Relaxed point defects in AlBO3 (R-3c)

Each is one defect in a periodic cell, named by the atoms that it adds and removes. Nearby atoms may have rearranged, and its site needn't be the most stable one. Unless it was free, the lattice is the bulk crystal's, which may come from another functional.

One interstitial Ni atom (Al22B22NiO66, charge +2, atomic moments summing to 1.9 μB), loosely relaxed in r2SCAN:
111
Lattice="-2.2325 -1.2889 9.1685 -8.9299 2.5779 -4.5842 2.2325 -9.0225 -4.5842" pbc="T T T"
Al -6.695 -6.443 -9.166
Al -6.764 -3.899 -6.904
O -5.147 -3.768 -5.871
O -2.93 -7.644 -5.728
B -6.713 -6.451 -5.732
O -5.329 -6.457 -5.737
B -2.23 -6.455 -5.724
O -7.392 -5.25 -5.726
O -7.55 -2.579 -5.717
Al -4.454 -5.291 -4.597
Al -6.83 -1.235 -4.596
Ni -4.465 -2.579 -4.395
O -5.987 -5.042 -3.464
O -5.842 -0.026 -3.459
O 0.685 -8.931 -3.436
B -4.469 -7.741 -3.423
O -1.385 -7.735 -3.423
B -0.007 -7.74 -3.438
O -3.767 -6.554 -3.42
O 0.678 -6.541 -3.442
O -1.533 -5.067 -3.419
O -8.085 -3.871 -3.422
B -6.726 -3.89 -3.42
O -3.607 -3.913 -3.375
B -2.196 -3.88 -3.413
O -6.052 -2.648 -3.378
O -8.266 -1.189 -3.421
O -3.74 -1.174 -3.364
O -8.241 1.195 -3.434
Al -6.697 -6.453 -2.286
Al -2.222 -6.456 -2.266
Al -6.71 1.289 -2.293
Al -4.456 -2.571 -1.968
O -7.546 -5.157 -1.156
O -0.856 -9.03 -1.137
O -2.927 -7.833 -1.135
O -5.155 -6.359 -1.138
O -0.688 -6.353 -1.135
B -4.455 -5.182 -1.117
O -3.082 -5.155 -1.13
B -0.007 -5.158 -1.14
O -5.16 -3.983 -1.096
O -0.687 -3.957 -1.144
O -7.387 -2.484 -1.139
O -2.895 -2.48 -1.079
B -6.726 -1.277 -1.114
O -5.337 -1.274 -1.074
B -2.209 -1.272 -1.106
O -0.841 -1.284 -1.141
O -7.398 -0.087 -1.143
O -2.925 -0.097 -1.125
O -9.629 1.38 -1.142
Al -4.465 -7.737 0.005
Al -0.007 -7.743 0.005
Al -6.726 -3.883 -0.031
Al -2.205 -3.882 0.037
Al -8.943 0.007 0.002
Al -4.459 0.024 0.037
B -6.708 -6.452 1.146
O -3.604 -6.459 1.141
B -2.22 -6.458 1.147
O -8.083 -6.446 1.138
B -8.931 -2.566 1.144
O -8.238 -1.377 1.137
O 0.708 -9.106 1.152
O -6.008 -7.638 1.153
O -1.537 -7.65 1.154
O -1.54 -5.258 1.159
O -6.013 -5.242 1.158
O -8.231 -3.776 1.154
O -3.769 -3.782 1.154
O -5.861 -2.605 1.173
B -4.462 -2.593 1.179
O -1.392 -2.571 1.163
B -0.019 -2.565 1.169
O -3.796 -1.39 1.171
O -6.005 0.093 1.157
O -8.076 1.291 1.154
Al -2.22 -9.013 2.316
Al -4.404 -5.205 2.27
Al -0.015 -5.16 2.309
Al -2.232 -1.282 2.295
Al -6.698 -1.226 2.274
B -6.693 -3.867 2.864
O -5.322 -3.87 3.306
O -7.386 -2.682 3.302
O -0.687 -8.931 3.445
O -3.087 -7.735 3.447
B 0.001 -7.738 3.436
O -2.92 -5.067 3.448
B -2.222 -3.876 3.441
O -0.848 -3.872 3.446
O -2.908 -2.675 3.437
O -9.626 -1.181 3.431
B -8.93 0.014 3.438
O -7.55 0 3.448
O -9.617 1.202 3.442
O -5.158 -6.542 3.454
O -0.684 -6.541 3.452
O -5.16 -1.199 3.466
B -4.464 0.002 3.454
Al -2.224 -6.45 4.584
Al -4.347 -2.497 4.58
O -1.377 -5.157 5.737
O -3.796 -3.953 5.709
O -1.543 -2.48 5.738
B -6.706 -1.256 5.761
O -3.594 -1.271 5.752
B -2.211 -1.275 5.751
O -6.01 -0.089 5.755
Al -2.23 -3.859 6.876

One interstitial Ni atom (Al22B22NiO66, charge +4), loosely relaxed in r2SCAN:
111
Lattice="-2.2325 -1.2889 9.1685 -8.9299 2.5779 -4.5842 2.2325 -9.0225 -4.5842" pbc="T T T"
Al -6.875 -3.939 -6.852
O -2.949 -7.658 -5.699
B -6.71 -6.463 -5.715
B -2.231 -6.487 -5.713
O -5.323 -6.435 -5.727
O -7.395 -5.262 -5.703
O -7.563 -2.593 -5.733
Ni -4.441 -2.525 -4.724
Al -6.833 -1.209 -4.596
Al -4.402 -5.372 -4.537
O -3.641 -3.84 -3.555
O -5.959 -2.674 -3.572
O -5.964 -5.07 -3.504
B -6.691 -3.914 -3.529
B -2.187 -3.859 -3.465
O -3.818 -1.268 -3.466
B -4.468 -7.797 -3.385
O -1.414 -7.772 -3.423
B -0.044 -7.775 -3.444
O -3.765 -6.602 -3.373
O 0.648 -6.569 -3.439
O -1.565 -5.067 -3.429
O -8.046 -3.87 -3.446
O -8.271 -1.196 -3.428
O -5.889 -0.013 -3.382
O -8.261 1.193 -3.422
Al -6.709 -6.501 -2.312
Al -2.218 -6.48 -2.255
Al -6.726 1.287 -2.271
Al -4.434 -2.551 -2.082
O -7.577 -5.21 -1.224
B -4.448 -5.192 -1.151
O -3.087 -5.152 -1.166
O -5.146 -3.974 -1.186
O -7.388 -2.477 -1.23
O -2.971 -0.146 -1.152
O -0.862 -9.044 -1.136
O -7.419 -7.81 -1.125
O -2.935 -7.835 -1.108
O -0.696 -6.373 -1.13
O -5.183 -6.34 -1.109
B -0.023 -5.172 -1.135
O -0.693 -3.975 -1.134
O -2.92 -2.516 -1.094
B -6.726 -1.262 -1.141
O -5.35 -1.327 -1.065
B -2.233 -1.309 -1.111
O -0.867 -1.308 -1.127
O -7.398 -0.084 -1.121
O -9.62 1.375 -1.135
Al -6.741 -3.9 -0.373
Al -0.028 -7.767 0.015
Al -4.469 -7.731 0.025
Al -2.214 -3.894 0.028
Al -8.94 0.003 0.01
Al -0.045 -0.034 0
Al -4.49 -0.027 0.051
O 0.699 -9.128 1.149
B -6.79 -6.483 1.145
O -6.13 -5.168 1.149
O -1.587 0.059 1.146
O -1.547 -7.665 1.171
O -6.033 -7.599 1.16
O -3.626 -6.468 1.175
B -2.237 -6.478 1.157
O -8.145 -6.442 1.163
O -1.555 -5.278 1.156
O -3.813 -3.871 1.196
O -8.125 -3.806 1.187
O -1.411 -2.592 1.167
B -0.034 -2.572 1.173
B -8.899 -2.545 1.184
O -3.908 -1.494 1.195
O -8.195 -1.395 1.171
O -6.02 0.032 1.199
O -8.074 1.266 1.164
B -4.51 -2.71 1.285
O -5.99 -2.845 1.402
B -6.835 -4.112 1.919
Al -2.249 -9.048 2.314
Al -0.033 -5.165 2.266
Al -2.243 -1.304 2.304
Al -4.331 -5.23 2.406
Al -6.715 -1.227 2.414
O -7.292 -4.87 3.121
O -0.725 -8.961 3.448
B -0.041 -7.78 3.405
O -2.862 -2.69 3.442
O -9.651 -1.165 3.436
O -3.092 -7.757 3.454
O -5.161 -6.561 3.456
O -0.663 -6.559 3.469
O -2.858 -5.087 3.493
B -2.172 -3.884 3.467
O -0.806 -3.889 3.459
O -5.122 -3.823 3.536
O -7.505 -2.513 3.541
O -5.16 -1.202 3.5
B -8.961 0.032 3.463
O -7.581 0.04 3.487
B -4.471 -0.002 3.473
Al -2.217 -6.481 4.598
Al -4.303 -2.525 4.584
O -1.538 -2.503 5.746
B -6.764 -1.276 5.736
O -1.319 -5.208 5.75
O -3.76 -3.96 5.769
O -3.601 -1.298 5.763
B -2.215 -1.3 5.76
O -6.034 -0.135 5.761
Al -2.237 -3.873 6.901

One interstitial Ni atom (Al22B22NiO66), loosely relaxed in r2SCAN:
111
Lattice="-2.2325 -1.2889 9.1685 -8.9299 2.5779 -4.5842 2.2325 -9.0225 -4.5842" pbc="T T T"
Al -6.739 -3.848 -6.974
O -5.152 -3.706 -6.182
B -6.717 -6.456 -5.765
O -5.329 -6.535 -5.832
B -2.134 -6.5 -5.83
O -2.921 -7.632 -5.72
O -7.36 -5.248 -5.734
O -7.545 -2.569 -5.734
Al -4.2 -5.647 -4.807
Al -6.7 -1.275 -4.592
Ni -5.045 -3.814 -4.378
O 0.667 -6.535 -3.462
O -1.567 -5.055 -3.454
O -8.251 1.188 -3.467
O 0.683 -8.927 -3.436
B -4.477 -7.799 -3.371
O -1.388 -7.732 -3.434
B -0.011 -7.738 -3.448
O -3.743 -6.616 -3.393
O -8.162 -3.833 -3.44
B -2.207 -3.826 -3.351
O -8.255 -1.187 -3.442
O -3.77 -1.191 -3.396
O -5.836 -0.001 -3.445
B -6.8 -3.855 -3.332
O -6.092 -2.597 -3.258
O -6.12 -5.039 -3.211
O -3.543 -3.776 -3.152
Al -6.713 1.235 -2.37
Al -2.213 -6.44 -2.253
Al -6.721 -6.444 -2.247
Al -4.439 -2.523 -2.141
O -0.68 -6.345 -1.15
O -7.391 -0.092 -1.155
O -0.851 -9.019 -1.145
O -2.918 -7.833 -1.14
O -5.143 -6.359 -1.15
B -4.465 -5.152 -1.122
O -3.08 -5.174 -1.099
O -7.577 -5.145 -1.121
B 0.007 -5.145 -1.138
O -0.694 -3.956 -1.143
O -5.139 -3.946 -1.075
O -7.405 -2.474 -1.115
O -2.905 -2.45 -1.053
B -6.711 -1.288 -1.12
O -5.326 -1.266 -1.081
B -2.214 -1.268 -1.104
O -0.838 -1.272 -1.139
O -2.918 -0.084 -1.128
O -9.638 1.38 -1.149
Al -4.461 -7.725 -0.002
Al 0.004 -7.733 -0.002
Al -6.704 -3.87 0.01
Al -2.233 -3.868 0.023
Al -8.936 0.004 -0.002
Al -4.46 -0.006 0.038
O 0.684 -9.114 1.141
O -6.019 -7.658 1.127
O -1.541 -7.645 1.129
O -8.085 -6.462 1.082
O -3.603 -6.454 1.143
B -6.702 -6.449 1.103
B -2.228 -6.449 1.142
O -5.976 -5.278 1.062
O -8.276 -3.743 1.066
B -8.943 -2.554 1.116
B -0.016 -2.578 1.137
O -8.253 -1.36 1.145
O -8.075 1.298 1.142
O -1.555 -5.245 1.153
O -3.766 -3.762 1.16
O -5.853 -2.59 1.173
B -4.475 -2.579 1.174
O -1.39 -2.574 1.161
O -3.791 -1.379 1.182
O -6.019 0.05 1.175
Al -2.195 -9.041 2.272
Al -4.458 -5.13 2.254
Al -0.031 -5.139 2.306
Al -6.709 -1.316 2.316
Al -2.246 -1.291 2.3
O -5.049 -6.591 3.316
O -0.686 -8.932 3.424
O -3.018 -7.776 3.416
B -0.017 -7.723 3.442
O -0.716 -6.534 3.429
O -2.923 -5.06 3.435
B -6.687 -3.865 3.432
O -5.273 -3.861 3.414
B -2.239 -3.864 3.446
O -0.858 -3.86 3.446
O -2.919 -2.667 3.448
O -7.393 -2.633 3.448
O -9.62 -1.186 3.437
B -8.925 0.003 3.431
O -7.547 0.012 3.434
O -9.62 1.193 3.429
O -5.156 -1.198 3.464
B -4.464 -0.007 3.452
Al -0.001 -10.306 4.57
Al -2.242 -6.425 4.576
Al -4.466 -2.595 4.588
O -1.395 -5.141 5.731
O -3.733 -3.933 5.746
O -1.533 -2.475 5.731
B -6.685 -1.29 5.734
O -3.609 -1.292 5.727
B -2.23 -1.287 5.722
O -6.008 -0.088 5.745
Al -2.223 -3.853 6.881

One interstitial Ni atom (Al22B22NiO66, charge -2, atomic moments summing to 1.3 μB), loosely relaxed in r2SCAN:
111
Lattice="-2.2325 -1.2889 9.1685 -8.9299 2.5779 -4.5842 2.2325 -9.0225 -4.5842" pbc="T T T"
Al -6.672 -3.862 -6.877
B -2.209 -6.444 -5.773
O -5.16 -3.839 -5.828
O -7.589 -2.583 -5.823
O -2.912 -7.632 -5.718
O -5.337 -6.463 -5.75
B -6.718 -6.448 -5.741
O -7.406 -5.255 -5.739
Al -4.477 -5.164 -4.657
Al -6.698 -1.273 -4.652
O -3.428 -4.134 -3.638
O -6.326 -2.698 -3.639
O 0.7 -8.934 -3.452
O -3.787 -6.566 -3.459
O 0.732 -6.558 -3.462
B -6.809 -3.921 -3.513
B -2.128 -3.939 -3.511
Ni -4.473 -2.598 -3.541
O -8.257 -1.175 -3.453
B -4.486 -7.745 -3.423
O -1.355 -7.715 -3.43
B 0.027 -7.734 -3.443
O -6.039 -5.075 -3.442
O -1.396 -5.116 -3.425
O -8.193 -3.964 -3.429
B -8.925 0.02 -3.42
O -5.842 0.021 -3.432
O -8.231 1.21 -3.442
Al -6.702 -6.44 -2.308
Al -2.242 -6.425 -2.318
Al -8.909 -2.584 -2.314
Al -6.687 1.288 -2.301
Al -4.461 -2.572 -1.371
O -2.916 -7.803 -1.167
O -5.148 -6.427 -1.173
O -0.717 -6.362 -1.156
B -0.017 -5.171 -1.185
O -3.103 -5.139 -1.17
O -7.373 -2.471 -1.171
O -0.776 -1.239 -1.153
O -7.467 -0.053 -1.159
O -2.915 -0.109 -1.157
O -0.855 -9.012 -1.15
O -7.561 -5.167 -1.144
B -4.477 -5.233 -1.11
O -0.691 -3.97 -1.132
B -2.145 -1.251 -1.098
B -6.769 -1.233 -1.102
O -9.648 1.388 -1.147
O -5.255 -4.129 -0.989
O -2.716 -2.477 -0.983
O -5.419 -1.111 -0.987
Al -0.04 -7.754 -0.018
Al -8.899 -7.717 -0.004
Al -4.468 -7.726 -0.013
Al -8.96 0.01 -0.003
Al -6.744 -3.891 0.085
Al -2.184 -3.897 0.081
Al -4.465 0.06 0.084
B -4.459 -2.575 0.899
O 0.694 -9.124 1.137
O -6.025 -7.652 1.132
O -1.571 -7.655 1.133
O -8.085 -6.454 1.123
B -2.246 -6.455 1.142
O -3.615 -6.415 1.112
O -6.02 -5.278 1.145
O -8.274 -3.773 1.113
B -8.931 -2.562 1.134
O -5.884 -2.606 1.15
O -8.245 -1.371 1.108
O -8.099 1.286 1.141
B -6.704 -6.457 1.153
O -1.528 -5.273 1.158
O -3.71 -3.79 1.173
O -1.363 -2.565 1.195
O -3.771 -1.322 1.179
O -6.029 0.098 1.186
Al -2.242 -9.037 2.263
Al -4.48 -5.099 2.279
Al -6.678 -1.356 2.284
Al -2.271 -1.296 2.282
O -5.13 -6.563 3.342
O -7.453 -2.655 3.349
O -0.692 -8.931 3.415
O -3.057 -7.748 3.424
B -0.002 -7.741 3.416
O -0.685 -6.543 3.424
O -2.908 -5.078 3.446
B -2.227 -3.882 3.434
O -0.848 -3.881 3.428
O -5.276 -3.84 3.361
O -2.898 -2.677 3.447
O -9.632 -1.179 3.416
O -5.139 -1.166 3.382
B -8.92 0.004 3.423
O -7.548 -0.012 3.438
B -4.472 0.016 3.403
O -9.605 1.203 3.424
B -6.703 -3.874 3.661
Al -4.458 -2.593 4.511
Al -2.192 -6.465 4.564
O -5.872 -2.217 5.548
O -1.374 -5.14 5.713
O -3.75 -3.983 5.738
O -1.539 -2.487 5.726
O -3.59 -1.283 5.716
B -2.226 -1.29 5.727
B -6.689 -1.186 5.667
O -6.037 0.038 5.748
Al -2.237 -3.873 6.865

One interstitial Ni atom (Al22B22NiO66, charge -1, atomic moments summing to 0.8 μB), loosely relaxed in r2SCAN:
111
Lattice="-2.2325 -1.2889 9.1685 -8.9299 2.5779 -4.5842 2.2325 -9.0225 -4.5842" pbc="T T T"
Al -6.72 -3.843 -6.972
B -6.707 -6.456 -5.771
O -5.324 -6.547 -5.849
B -2.131 -6.512 -5.842
O -7.557 -2.567 -5.752
O -2.911 -7.65 -5.737
O -7.365 -5.257 -5.741
Al -4.223 -5.555 -4.845
Al -6.673 -1.302 -4.601
Ni -5.108 -3.777 -4.238
O 0.678 -6.541 -3.466
O -1.534 -5.057 -3.46
O -8.202 -3.824 -3.452
O -8.263 -1.186 -3.451
O -8.25 1.185 -3.475
O 0.685 -8.931 -3.439
B -4.47 -7.784 -3.391
O -1.382 -7.735 -3.438
B -0.006 -7.739 -3.45
O -3.734 -6.61 -3.43
O -3.758 -1.182 -3.377
O -5.833 0.002 -3.448
B -6.835 -3.838 -3.342
B -2.158 -3.815 -3.309
O -6.152 -2.556 -3.206
O -6.182 -5.021 -3.138
O -3.45 -3.765 -3.023
Al -6.708 1.235 -2.374
Al -2.225 -6.432 -2.273
Al -6.726 -6.445 -2.242
Al -4.433 -2.531 -2.143
O -2.92 -7.837 -1.151
O -5.138 -6.365 -1.163
O -0.689 -6.345 -1.164
O -7.389 -0.097 -1.163
O -9.633 1.378 -1.152
O -0.851 -9.02 -1.148
B -4.466 -5.154 -1.119
O -3.082 -5.194 -1.071
O -7.593 -5.148 -1.105
B 0 -5.145 -1.149
O -0.702 -3.954 -1.147
O -5.134 -3.946 -1.059
O -7.417 -2.473 -1.101
B -6.71 -1.296 -1.123
O -5.324 -1.271 -1.075
B -2.209 -1.262 -1.092
O -0.831 -1.269 -1.138
O -2.913 -0.078 -1.126
O -2.901 -2.433 -1.014
Al -4.462 -7.723 -0.008
Al 0.003 -7.727 -0.011
Al -6.705 -3.874 0.014
Al -2.239 -3.871 0.024
Al -8.929 0.011 -0.002
Al -4.465 -0.006 0.037
O -5.956 -5.289 1.02
O -8.286 -3.733 1.035
O 0.676 -9.112 1.137
O -6.021 -7.66 1.116
O -1.546 -7.647 1.119
O -8.086 -6.474 1.059
O -3.605 -6.456 1.141
B -6.702 -6.446 1.098
B -2.233 -6.45 1.136
B -0.018 -2.578 1.132
B -8.943 -2.547 1.105
O -8.254 -1.351 1.144
O -8.073 1.307 1.134
O -1.563 -5.243 1.154
O -3.764 -3.76 1.166
O -5.851 -2.592 1.168
B -4.476 -2.579 1.181
O -1.392 -2.573 1.164
O -3.793 -1.376 1.192
O -6.022 0.052 1.17
Al -2.194 -9.043 2.265
Al -4.477 -5.122 2.264
Al -0.035 -5.137 2.301
Al -6.713 -1.342 2.324
Al -2.244 -1.293 2.303
O -7.37 -5.012 2.884
O -5.037 -6.61 3.281
O -0.69 -8.936 3.417
O -3.012 -7.786 3.415
B -0.026 -7.724 3.444
O -0.726 -6.535 3.421
O -2.915 -5.061 3.43
O -5.268 -3.867 3.415
B -2.237 -3.864 3.447
O -0.855 -3.859 3.445
O -2.913 -2.665 3.447
O -7.395 -2.644 3.444
O -9.616 -1.191 3.438
B -8.92 -0.003 3.43
O -7.545 0.008 3.434
B -4.466 -0.009 3.447
O -9.616 1.187 3.421
B -6.714 -3.943 3.543
O -5.155 -1.199 3.465
Al 0.005 -10.307 4.565
Al -2.241 -6.427 4.572
Al -4.478 -2.623 4.578
O -1.393 -5.135 5.726
O -3.686 -3.917 5.74
O -1.525 -2.467 5.729
B -6.683 -1.291 5.733
O -3.611 -1.296 5.72
B -2.233 -1.285 5.715
O -6.006 -0.086 5.736
Al -2.207 -3.846 6.88

One interstitial Ni atom (Al22B22NiO66, charge +1, atomic moments summing to 1 μB), loosely relaxed in r2SCAN:
111
Lattice="-2.2325 -1.2889 9.1685 -8.9299 2.5779 -4.5842 2.2325 -9.0225 -4.5842" pbc="T T T"
Al -6.721 -3.883 -6.896
B -2.215 -6.462 -5.758
O -5.149 -3.798 -5.811
O -7.59 -2.582 -5.802
O -2.916 -7.653 -5.729
O -5.325 -6.461 -5.75
B -6.708 -6.448 -5.739
O -7.393 -5.251 -5.734
Al -6.797 -1.281 -4.659
Al -4.462 -5.226 -4.642
Ni -4.503 -2.452 -3.68
O -3.541 -4.03 -3.57
O -6.271 -2.723 -3.615
O 0.694 -8.937 -3.452
O -3.776 -6.557 -3.453
O 0.702 -6.553 -3.458
B -6.815 -3.951 -3.505
B -2.179 -3.911 -3.499
B -4.477 -7.74 -3.431
O -1.369 -7.73 -3.432
B 0.012 -7.739 -3.447
O -6.016 -5.069 -3.442
O -1.48 -5.089 -3.443
O -8.18 -3.951 -3.432
O -8.257 -1.193 -3.447
B -8.927 0.009 -3.423
O -5.8 -0.04 -3.437
O -8.224 1.192 -3.446
Al -6.7 -6.45 -2.303
Al -2.234 -6.44 -2.308
Al -6.688 1.278 -2.305
Al -4.458 -2.588 -1.578
O -0.854 -9.018 -1.162
O -2.925 -7.807 -1.166
O -5.152 -6.385 -1.163
O -0.719 -6.358 -1.161
B -0.03 -5.167 -1.185
O -3.093 -5.128 -1.155
O -7.366 -2.495 -1.156
O -0.82 -1.27 -1.152
O -7.418 -0.085 -1.154
O -7.549 -5.163 -1.143
B -4.458 -5.216 -1.109
O -0.703 -3.96 -1.147
B -6.754 -1.271 -1.098
B -2.179 -1.247 -1.095
O -2.928 -0.103 -1.141
O -9.629 1.384 -1.149
O -5.195 -4.042 -1.005
O -2.832 -2.475 -0.993
O -5.365 -1.228 -0.991
Al -0.039 -7.756 -0.019
Al -8.907 -7.725 -0.005
Al -4.468 -7.713 -0.014
Al -8.946 0.007 -0.001
Al -6.755 -3.909 0.055
Al -2.174 -3.894 0.07
Al -4.465 0.058 0.065
O 0.717 -9.115 1.135
O -6.018 -7.656 1.131
O -1.563 -7.648 1.132
O -8.083 -6.452 1.135
B -6.705 -6.464 1.147
B -2.238 -6.453 1.139
O -3.614 -6.415 1.116
O -6.015 -5.271 1.15
O -8.26 -3.774 1.143
B -8.941 -2.569 1.135
O -8.235 -1.384 1.129
O -8.085 1.283 1.144
O -1.539 -5.26 1.159
O -3.763 -3.766 1.176
O -5.849 -2.594 1.171
B -4.467 -2.58 1.23
O -1.37 -2.57 1.173
O -3.783 -1.38 1.176
O -6.017 0.096 1.163
Al -2.217 -9.014 2.279
Al -4.456 -5.178 2.283
Al 0 -5.175 2.287
Al -6.702 -1.275 2.285
Al -2.221 -1.28 2.29
B -6.694 -3.886 3.306
O -0.685 -8.935 3.424
O -3.069 -7.745 3.43
B 0.002 -7.742 3.425
O -5.142 -6.568 3.389
O -0.685 -6.545 3.436
O -2.92 -5.068 3.438
O -5.309 -3.86 3.382
B -2.215 -3.885 3.431
O -0.84 -3.883 3.434
O -7.401 -2.69 3.394
O -2.893 -2.677 3.424
O -9.63 -1.189 3.414
O -5.143 -1.171 3.389
B -8.928 0.004 3.426
O -7.55 -0.013 3.444
B -4.468 0.024 3.406
O -9.612 1.197 3.427
Al -4.372 -2.519 4.524
Al -2.211 -6.462 4.568
O -5.797 -2.217 5.613
O -1.385 -5.144 5.712
O -3.798 -3.965 5.725
O -1.537 -2.489 5.724
O -3.568 -1.262 5.718
B -2.2 -1.279 5.733
B -6.659 -1.168 5.682
O -6.021 0.037 5.745
Al -2.244 -3.869 6.856

One interstitial Ni atom (Al22B22NiO66, charge +3, atomic moments summing to 1 μB), loosely relaxed in r2SCAN:
111
Lattice="-2.2325 -1.2889 9.1685 -8.9299 2.5779 -4.5842 2.2325 -9.0225 -4.5842" pbc="T T T"
Al -6.751 -3.863 -6.925
O -5.058 -3.61 -5.974
O -2.935 -7.656 -5.716
B -2.229 -6.473 -5.714
B -6.699 -6.431 -5.735
O -5.313 -6.435 -5.731
O -7.364 -5.222 -5.731
O -7.54 -2.565 -5.735
Al 2.221 -9.019 -4.575
Al -4.413 -5.33 -4.563
Al -6.842 -1.208 -4.627
Ni -4.485 -2.606 -4.518
O -5.964 -5.047 -3.485
B -6.709 -3.908 -3.474
O -5.995 -2.659 -3.49
O -5.863 -0.041 -3.452
B -4.469 -7.745 -3.418
O -1.391 -7.747 -3.421
B -0.012 -7.742 -3.435
O -3.754 -6.569 -3.401
O 0.674 -6.543 -3.444
O -1.54 -5.063 -3.415
O -8.059 -3.859 -3.436
O -3.62 -3.895 -3.395
B -2.194 -3.872 -3.409
O -3.797 -1.255 -3.398
O -8.262 -1.193 -3.429
O -8.246 1.195 -3.43
Al -6.702 -6.462 -2.292
Al -2.214 -6.458 -2.255
Al -6.717 1.284 -2.286
Al -4.431 -2.586 -1.969
O -7.565 -5.175 -1.187
O -7.375 -2.505 -1.164
O -0.851 -9.029 -1.14
O -7.408 -7.8 -1.136
O -2.926 -7.826 -1.124
O -5.16 -6.356 -1.143
O -0.678 -6.353 -1.135
B -4.46 -5.184 -1.11
O -3.088 -5.15 -1.124
B 0 -5.155 -1.149
O -5.171 -3.979 -1.086
O -0.682 -3.958 -1.144
O -2.892 -2.498 -1.059
B -6.73 -1.289 -1.113
B -2.21 -1.287 -1.096
O -0.845 -1.287 -1.134
O -7.396 -0.096 -1.144
O -2.947 -0.124 -1.137
O -9.616 1.399 -1.143
O -5.343 -1.314 -1.039
Al -6.766 -3.95 -0.083
Al -4.467 -7.732 0.019
Al 0.001 -7.743 -0.005
Al -2.193 -3.893 0.039
Al -8.945 0.014 -0.006
Al -4.466 0.007 0.041
O 0.709 -9.103 1.144
B -6.703 -6.469 1.15
O -3.595 -6.487 1.148
B -2.21 -6.473 1.147
O -8.079 -6.439 1.145
O -5.992 -5.272 1.134
O -8.237 -3.76 1.115
B -8.932 -2.547 1.124
O -8.228 -1.362 1.128
O -1.561 0.083 1.147
O -6.008 -7.656 1.165
O -1.527 -7.662 1.152
O -1.539 -5.269 1.157
O -3.789 -3.821 1.207
O -1.397 -2.578 1.171
B -0.021 -2.567 1.171
O -3.861 -1.436 1.189
O -6.009 0.083 1.165
O -8.073 1.293 1.154
B -4.466 -2.65 1.27
O -5.936 -2.76 1.412
Al -2.227 -9.028 2.318
Al -4.397 -5.266 2.284
Al -0.017 -5.16 2.3
Al -2.224 -1.282 2.305
Al -6.745 -1.121 2.333
B -6.562 -3.583 2.655
O -7.386 -2.576 3.311
O -0.708 -8.939 3.447
B -0.023 -7.751 3.416
O -3.09 -7.747 3.448
O -0.69 -6.547 3.437
B -2.22 -3.881 3.443
O -0.846 -3.876 3.443
O -2.899 -2.673 3.439
O -9.635 -1.159 3.424
O -5.154 -6.549 3.466
O -2.925 -5.07 3.456
O -5.297 -3.796 3.458
O -5.164 -1.181 3.484
B -8.957 0.042 3.453
O -7.575 0.047 3.477
B -4.459 0.012 3.465
Al -2.222 -6.453 4.589
Al -4.326 -2.491 4.593
O -1.376 -5.146 5.731
O -3.795 -3.948 5.728
O -1.542 -2.474 5.734
B -6.734 -1.285 5.754
O -3.598 -1.275 5.76
B -2.211 -1.271 5.752
O -6.016 -0.135 5.764
Al -2.233 -3.852 6.875
